Relaxed structures from a DFT study of a C dangling bond (backed by three Si) near the interface of SiO2 on the polar faces of 4H-SiC

They can include metastable forms and reference structures, such as a clean host or a free molecule. Learned potentials proposed many of the starting structures, and made any amorphous part.

A reaction's end (C91H9O63Si120, net moment 1 μB), relaxed in r2SCAN:
283
Lattice="11.0972 0 0 -0.4268 11.089 0 -0.8096 0.6209 25.9901" pbc="T T T"
C 4.037 4.66 0.528
C 3.136 7.663 0.636
C 0.933 5.341 0.726
C 6.12 6.9 0.705
C 8.221 9.099 0.682
C 2.298 10.62 0.733
C 10.819 0.165 0.759
C 7.906 1.097 0.75
C 1.849 2.433 0.769
C 9.967 3.098 0.788
C 7.003 3.936 0.814
C 9.148 6.123 0.801
C 0.147 8.34 0.79
C 5.26 9.848 0.811
C 4.858 1.714 1.02
Si 2.721 5.888 1.168
Si 3.561 2.967 1.302
Si 5.708 5.168 1.318
Si 7.817 7.377 1.337
Si 1.864 8.869 1.329
Si 6.984 10.374 1.289
Si 1.432 0.708 1.374
Si 6.573 2.236 1.424
Si 0.561 3.622 1.386
Si 8.706 4.371 1.401
Si -0.259 6.634 1.426
Si 4.841 8.117 1.351
Si 9.942 9.552 1.361
Si 3.989 11.068 1.417
Si 9.593 1.411 1.496
C 2.718 5.875 3.131
C 3.571 2.946 3.226
C 5.698 5.145 3.215
C 7.845 7.359 3.227
C 4.845 8.098 3.233
C 1.874 8.844 3.225
C 9.966 9.559 3.249
C 6.999 10.35 3.205
C 1.441 0.703 3.259
C 9.571 1.424 3.334
C 6.58 2.193 3.299
C 0.584 3.645 3.268
C 8.709 4.397 3.274
C -0.253 6.609 3.282
C 3.997 11.051 3.292
Si 4.416 6.369 3.838
Si 1.466 7.108 3.847
Si 6.56 8.603 3.844
Si 6.14 0.461 3.889
Si 3.151 1.209 3.882
Si 0.182 1.928 3.923
Si 8.281 2.672 3.918
Si 5.278 3.423 3.875
Si 2.297 4.168 3.85
Si 10.416 4.882 3.897
Si 7.41 5.632 3.862
Si 9.551 7.841 3.884
Si 3.573 9.327 3.889
Si 0.588 10.061 3.877
Si 8.696 10.786 3.902
C 4.427 6.365 5.742
C 1.468 7.1 5.747
C 6.565 8.589 5.744
C 6.146 0.44 5.776
C 3.158 1.197 5.78
C 0.178 1.923 5.8
C 8.281 2.66 5.792
C 5.288 3.407 5.769
C 2.311 4.156 5.756
C 10.419 4.878 5.776
C 7.418 5.623 5.755
C 9.56 7.834 5.769
C 3.58 9.321 5.779
C 0.597 10.055 5.775
C 8.7 10.781 5.784
Si 1.456 0.692 6.413
Si 9.559 1.419 6.399
Si 6.565 2.162 6.394
Si 3.586 2.918 6.403
Si 0.612 3.654 6.394
Si 8.707 4.389 6.386
Si 5.707 5.136 6.376
Si 2.736 5.871 6.395
Si -0.24 6.605 6.376
Si 7.843 7.352 6.37
Si 4.861 8.087 6.384
Si 1.881 8.82 6.398
Si 9.987 9.556 6.402
Si 6.993 10.3 6.406
Si 4.012 11.047 6.405
C 7.846 7.349 8.247
C 1.459 0.687 8.302
C 9.56 1.407 8.27
C 6.565 2.144 8.275
C 3.594 2.904 8.299
C 0.623 3.645 8.271
C 8.713 4.376 8.262
C 5.71 5.13 8.258
C 2.74 5.861 8.291
C -0.231 6.6 8.253
C 4.87 8.08 8.277
C 1.887 8.813 8.288
C 9.994 9.553 8.288
C 6.998 10.296 8.297
C 4.017 11.037 8.299
Si 9.146 6.13 8.839
Si 7.859 0.933 8.928
Si 4.866 1.668 8.95
Si 1.891 2.417 8.936
Si 10.021 3.122 8.864
Si 6.977 3.875 8.852
Si 4.016 4.626 8.93
Si 1.035 5.363 8.921
Si 6.149 6.847 8.901
Si 3.172 7.582 8.927
Si 0.18 8.317 8.91
Si 8.281 9.061 8.913
Si 5.293 9.798 8.932
Si 2.313 10.538 8.924
Si -0.682 11.281 8.92
C 10.039 3.102 10.725
C 6.974 3.856 10.702
C 9.151 6.126 10.688
C 7.868 0.929 10.837
C 1.895 2.417 10.841
C 4.026 4.618 10.837
C 1.04 5.351 10.831
C 6.157 6.836 10.796
C 3.182 7.575 10.832
C 0.18 8.303 10.799
C 8.286 9.051 10.806
C 5.3 9.79 10.834
C 2.314 10.53 10.809
C -0.68 11.281 10.811
C 4.869 1.658 10.876
Si 8.721 4.361 11.119
Si 1.462 0.68 11.418
Si 5.761 5.098 11.404
Si -0.268 6.568 11.41
Si 7.872 7.305 11.402
Si 1.884 8.805 11.425
Si 10.002 9.549 11.409
Si 9.576 1.431 11.468
Si 6.596 2.168 11.463
Si 3.59 2.907 11.51
Si 0.592 3.629 11.468
Si 2.753 5.851 11.47
Si 4.894 8.063 11.474
Si 7.013 10.283 11.45
Si 4.011 11.003 11.482
C 8.732 4.338 12.843
C 1.474 0.674 13.273
C 5.81 5.075 13.284
C -0.291 6.533 13.312
C 7.895 7.269 13.299
C 1.87 8.793 13.296
C 10.009 9.557 13.278
C 7.02 10.274 13.336
C 6.615 2.169 13.395
C 0.559 3.627 13.421
C 2.776 5.857 13.38
C 4.918 8.047 13.415
C 4.014 10.975 13.397
C 9.58 1.451 13.451
C 3.577 2.916 13.47
Si 7.629 5.437 13.816
Si 8.349 2.877 13.902
Si 10.189 4.793 13.869
Si 4.551 6.29 13.942
Si 1.413 7.073 13.912
Si 9.592 7.813 13.861
Si 0.613 10.041 13.892
Si 8.725 10.774 13.949
Si 6.165 0.415 13.961
Si 3.163 1.14 13.967
Si 0.228 1.872 13.998
Si 5.343 3.404 13.971
Si 6.659 8.523 13.978
Si 3.553 9.209 14.021
Si 2.243 4.187 14.055
C 8.713 4.409 15.168
H 1.249 7.15 15.359
O 9.542 7.939 15.493
O 0.668 10.201 15.539
O 2.974 1.004 15.599
O 5.515 3.597 15.603
O 4.793 6.131 15.572
O 6.992 8.554 15.613
O 3.324 8.907 15.628
O 8.732 10.509 15.583
O 5.628 11.459 15.574
O 0.463 1.659 15.655
O 1.997 4.441 15.677
Si 8.491 8.996 16.149
Si 1.548 0.526 16.227
H 8.693 4.452 16.253
Si 5.193 4.879 16.537
H 10.466 1.786 16.973
Si 6.249 0.69 17.128
Si 2.409 5.08 17.116
O 2.446 6.697 17.098
Si 3.128 8.174 17.072
O 7.481 1.726 17.258
O 3.892 4.524 17.429
O 4.917 1.415 17.712
O 6.288 5.214 17.673
O 4.623 8.065 17.662
O 8.767 8.923 17.717
O 10.082 1.538 17.828
O 1.249 11.455 17.825
O 6.102 10.348 17.857
O 2.196 9.066 18.041
Si 8.666 2.106 18.292
O 1.526 4.514 18.349
O 8.742 3.724 18.476
Si 5.598 8.972 18.563
O 8.974 6.421 18.684
Si 8.41 7.924 18.935
Si 1.509 10.246 18.899
O 6.798 7.999 19.035
Si 4.591 2.121 19.136
O 3.03 2.512 19.276
Si 5.91 4.946 19.27
O 5.526 3.384 19.437
Si 8.733 5.011 19.462
O 0.093 9.829 19.533
O 8.284 1.341 19.662
Si 1.914 3.607 19.653
H 4.858 5.831 19.759
O 4.751 9.392 19.853
O 7.266 5.152 20.133
O 5.004 0.999 20.218
O 0.554 2.897 20.178
O 2.47 10.598 20.176
O 9.061 8.504 20.285
O 9.843 4.787 20.611
Si 4.045 10.615 20.599
Si -0.923 9.573 20.758
O 2.465 4.527 20.898
Si 8.79 1.042 21.156
O 9.438 10.928 21.224
Si -0.495 3.51 21.267
O 9.536 2.384 21.685
O 1.122 6.571 21.819
O 7.47 0.661 22.005
O -0.123 8.926 22.009
O 4.585 10.438 22.121
Si 1.684 5.1 22.206
O 0.414 4.101 22.492
Si 0.239 7.552 22.755
Si 5.665 11.463 22.796
O 5.229 1.736 22.979
O 9.964 6.775 23.177
O 2.586 5.244 23.541
O 8.758 4.509 24.103
O 1.148 7.85 24.066
O 2.723 1.585 24.224
O 6.098 10.835 24.233
Si 4.296 2.038 24.262
O 9.686 2.095 24.32
O 5.064 6.007 24.332
O 3.89 8.193 24.267
O 6.586 8.369 24.279
O 2.309 10.117 24.313
O 8.659 10.462 24.328
O -0.01 11.376 24.327
O 4.346 3.614 24.476
Si 9.542 5.91 24.47
Si 3.74 5.081 24.669
Si 5.276 7.547 24.826
Si 2.405 8.572 24.777
Si 7.225 9.806 24.811
Si 10.03 0.612 24.882
Si 1.513 11.394 24.865
Si 8.722 3.178 25.054
H 4.953 1.291 25.31
O 7.35 2.221 25.336
O -0.147 5.688 25.291
O 8.504 6.82 25.336
H 0.991 3.08 25.661
H 6.225 4.511 25.713
H -0.685 8.909 25.684
H 4.407 10.465 25.71
